Relaxed structures: Pnnm RuSb2(010) on I4/mmm Bi2O2Se(101)

4 cells of RuSb2(010) on 3 of Bi2O2Se(101), with [10-2] along [1-3-1]; the film is strained by +0.2% and −2.2% in the plane and +0.9% along its normal. The learned potential PET-MAD placed the film on the substrate, for up to three pairs of terminations. DFT then relaxed up to 6 Å on each side of the interface, with the rest of the substrate held and the rest of the film rigid, and the same atoms of each slab alone.

The interface (36 Bi, 36 O, 28 Ru, 56 Sb and 18 Se atoms), relaxed in r2SCAN+rVV10:
174
Lattice="-5.8267 -6.4131 0 5.8267 -6.4131 0 0 0 60.48" pbc="T T F"
Bi -0.015 -11.469 7.499
Bi -1.958 -5.056 7.499
Bi 1.927 -5.055 7.499
O -1.944 -10.233 7.676
O 1.941 -10.233 7.676
O -0.001 -3.82 7.676
Se -3.879 -6.99 8.6
Se 0.006 -6.99 8.6
Se 3.89 -6.99 8.6
O -0.001 -10.595 9.479
O -1.943 -4.182 9.479
O 1.942 -4.182 9.479
Bi -1.945 -9.4 9.688
Bi 1.94 -9.4 9.688
Bi -0.003 -2.987 9.688
Bi -0.001 -12.366 11.074
Bi -1.943 -5.953 11.074
Bi 1.941 -5.953 11.074
O -3.884 -4.659 11.359
O 0 -4.659 11.359
O 3.885 -4.659 11.359
Se -3.884 -8.121 12.28
Se 0 -8.121 12.28
Se 3.885 -8.121 12.28
O 0 -11.621 13.205
O -1.942 -5.208 13.205
O 1.942 -5.208 13.205
Bi -1.942 -10.419 13.587
Bi 1.942 -10.419 13.587
Bi 0 -4.006 13.587
Bi -1.942 -6.998 14.674
Bi 1.942 -6.998 14.674
Bi 0 -0.585 14.674
O -3.884 -5.796 15.056
O 0 -5.796 15.056
O 3.885 -5.796 15.056
Se 0 -9.297 15.982
Se -1.942 -2.884 15.982
Se 1.942 -2.884 15.982
O 0 -12.798 16.907
O -1.942 -6.384 16.907
O 1.942 -6.384 16.907
Bi -3.884 -5.182 17.289
Bi 0 -5.182 17.289
Bi 3.885 -5.182 17.289
Bi -1.942 -8.175 18.376
Bi 1.942 -8.175 18.376
Bi 0 -1.762 18.376
O -3.885 -6.973 18.758
O 0 -6.973 18.758
O 3.885 -6.973 18.758
Se 0 -10.473 19.684
Se -1.942 -4.06 19.684
Se 1.942 -4.06 19.684
O -1.942 -7.561 20.609
O 1.942 -7.561 20.609
O 0 -1.148 20.609
Bi -3.884 -6.359 20.991
Bi 0 -6.359 20.991
Bi 3.885 -6.359 20.991
Bi -1.942 -9.351 22.078
Bi 1.942 -9.351 22.078
Bi 0 -2.938 22.078
O -3.884 -8.149 22.46
O 0 -8.149 22.46
O 3.885 -8.149 22.46
Se -0.001 -11.709 23.325
Se -1.901 -5.186 23.435
Se 1.902 -5.184 23.433
O -1.97 -8.726 24.323
O 1.975 -8.731 24.328
O 0 -2.343 24.268
Bi 0.007 -7.575 24.642
Bi -3.882 -7.433 24.638
Bi 3.882 -7.434 24.662
Bi 0.01 -4.059 25.63
Bi -2.011 -10.421 26.02
Bi 2.023 -10.41 26.036
O 0.005 -9.318 26.121
O -1.788 -2.795 26.305
O 1.808 -2.822 26.253
Se 2.013 -6.369 27.015
Se -0.006 -0.029 26.965
Se -1.996 -6.343 27.05
O -1.98 -9.546 27.997
O 1.988 -9.542 28.002
Bi -0.014 -8.356 28.166
Bi -3.769 -8.189 28.237
Bi 3.796 -8.218 28.303
O -0.034 -3.035 28.965
Sb -5.498 -6.365 30.69
Sb 0.385 -6.37 30.688
Sb 0.366 -9.653 30.871
Sb 0.353 -3.203 30.908
Ru -3.686 -7.96 31.799
Ru 2.143 -7.961 31.838
Ru 2.177 -4.82 31.829
Ru -3.674 -4.864 31.875
Sb -1.808 -9.584 32.714
Sb -1.741 -6.42 32.682
Sb 4.076 -6.399 32.707
Sb -1.87 -3.19 32.726
Sb 1.152 -11.222 34.191
Sb 1.156 -8.002 34.171
Sb 1.167 -4.808 34.165
Sb 1.166 -1.579 34.159
Ru -0.702 -9.601 35.103
Ru -0.693 -6.406 35.102
Ru 5.128 -6.412 35.115
Ru -0.687 -3.193 35.073
Sb -2.542 -8.008 36.075
Sb 3.285 -8.008 36.075
Sb -2.542 -4.801 36.075
Sb 3.285 -4.801 36.075
Sb 0.374 -9.606 37.518
Sb -5.453 -6.4 37.518
Sb 0.374 -6.4 37.518
Sb 0.374 -3.193 37.518
Ru -3.59 -8.003 38.486
Ru 2.236 -8.003 38.486
Ru -3.59 -4.797 38.486
Ru 2.236 -4.797 38.486
Sb -1.722 -9.601 39.452
Sb -1.722 -6.394 39.452
Sb 4.104 -6.394 39.452
Sb -1.722 -3.188 39.452
Sb 1.187 -11.204 40.9
Sb 1.187 -7.997 40.9
Sb 1.187 -4.791 40.9
Sb 1.187 -1.584 40.9
Ru -0.677 -9.606 41.868
Ru -0.677 -6.399 41.868
Ru 5.15 -6.399 41.868
Ru -0.677 -3.192 41.868
Sb -2.542 -8.008 42.835
Sb 3.285 -8.008 42.835
Sb -2.542 -4.801 42.835
Sb 3.285 -4.801 42.835
Sb 0.374 -9.606 44.278
Sb -5.453 -6.4 44.278
Sb 0.374 -6.4 44.278
Sb 0.374 -3.193 44.278
Ru -3.59 -8.003 45.246
Ru 2.236 -8.003 45.246
Ru -3.59 -4.797 45.246
Ru 2.236 -4.797 45.246
Sb -1.722 -9.601 46.212
Sb -1.722 -6.394 46.212
Sb 4.104 -6.394 46.212
Sb -1.722 -3.188 46.212
Sb 1.187 -11.204 47.66
Sb 1.187 -7.997 47.66
Sb 1.187 -4.791 47.66
Sb 1.187 -1.584 47.66
Ru -0.67 -9.602 48.631
Ru -0.67 -6.396 48.631
Ru 5.157 -6.396 48.631
Ru -0.67 -3.189 48.631
Sb -2.529 -7.998 49.569
Sb 3.298 -7.998 49.569
Sb -2.529 -4.791 49.569
Sb 3.298 -4.791 49.569
Sb 0.392 -9.601 51.078
Sb -5.435 -6.394 51.078
Sb 0.392 -6.394 51.078
Sb 0.392 -3.188 51.078
Ru -3.509 -7.999 51.884
Ru 2.318 -7.999 51.884
Ru -3.509 -4.793 51.884
Ru 2.318 -4.793 51.884
Sb -1.743 -9.598 53.05
Sb -1.743 -6.391 53.05
Sb 4.083 -6.391 53.05
Sb -1.743 -3.185 53.05

The strained slab of Pnnm RuSb2(010) alone (28 Ru and 56 Sb atoms), relaxed in r2SCAN+rVV10:
84
Lattice="-5.8267 -6.4131 0 5.8267 -6.4131 0 0 0 35.84" pbc="T T F"
Sb 0.385 -9.597 6.734
Sb -5.441 -6.39 6.735
Sb 0.385 -6.39 6.735
Sb 0.385 -3.183 6.734
Ru -3.669 -7.994 7.925
Ru 2.158 -7.993 7.925
Ru -3.669 -4.787 7.925
Ru 2.158 -4.787 7.925
Sb -1.731 -9.597 8.717
Sb -1.732 -6.39 8.717
Sb 4.095 -6.39 8.717
Sb -1.732 -3.183 8.717
Sb 1.157 -11.198 10.213
Sb 1.157 -7.992 10.213
Sb 1.157 -4.785 10.213
Sb 1.157 -1.579 10.213
Ru -0.69 -9.595 11.166
Ru -0.691 -6.389 11.166
Ru 5.136 -6.389 11.166
Ru -0.69 -3.182 11.166
Sb -2.54 -7.993 12.13
Sb 3.287 -7.993 12.13
Sb -2.54 -4.787 12.13
Sb 3.287 -4.787 12.13
Sb 0.375 -9.592 13.572
Sb -5.452 -6.385 13.572
Sb 0.375 -6.385 13.572
Sb 0.375 -3.178 13.572
Ru -3.589 -7.989 14.54
Ru 2.238 -7.989 14.54
Ru -3.589 -4.782 14.54
Ru 2.238 -4.782 14.54
Sb -1.721 -9.586 15.506
Sb -1.721 -6.38 15.506
Sb 4.106 -6.38 15.506
Sb -1.721 -3.173 15.506
Sb 1.188 -11.189 16.954
Sb 1.188 -7.983 16.954
Sb 1.188 -4.776 16.954
Sb 1.188 -1.57 16.954
Ru -0.676 -9.591 17.922
Ru -0.676 -6.384 17.922
Ru 5.151 -6.384 17.922
Ru -0.676 -3.178 17.922
Sb -2.54 -7.993 18.89
Sb 3.287 -7.993 18.89
Sb -2.54 -4.787 18.89
Sb 3.287 -4.787 18.89
Sb 0.375 -9.592 20.332
Sb -5.452 -6.385 20.332
Sb 0.375 -6.385 20.332
Sb 0.375 -3.178 20.332
Ru -3.589 -7.989 21.3
Ru 2.238 -7.989 21.3
Ru -3.589 -4.782 21.3
Ru 2.238 -4.782 21.3
Sb -1.721 -9.586 22.266
Sb -1.721 -6.38 22.266
Sb 4.106 -6.38 22.266
Sb -1.721 -3.173 22.266
Sb 1.188 -11.189 23.714
Sb 1.188 -7.983 23.714
Sb 1.188 -4.776 23.714
Sb 1.188 -1.57 23.714
Ru -0.668 -9.588 24.685
Ru -0.668 -6.381 24.685
Ru 5.158 -6.381 24.685
Ru -0.668 -3.175 24.685
Sb -2.528 -7.983 25.624
Sb 3.299 -7.983 25.624
Sb -2.528 -4.777 25.624
Sb 3.299 -4.777 25.624
Sb 0.393 -9.586 27.133
Sb -5.434 -6.38 27.133
Sb 0.393 -6.38 27.133
Sb 0.393 -3.173 27.133
Ru -3.507 -7.985 27.939
Ru 2.319 -7.985 27.939
Ru -3.507 -4.778 27.939
Ru 2.32 -4.778 27.939
Sb -1.742 -9.583 29.105
Sb -1.742 -6.377 29.105
Sb 4.085 -6.377 29.105
Sb -1.742 -3.17 29.105
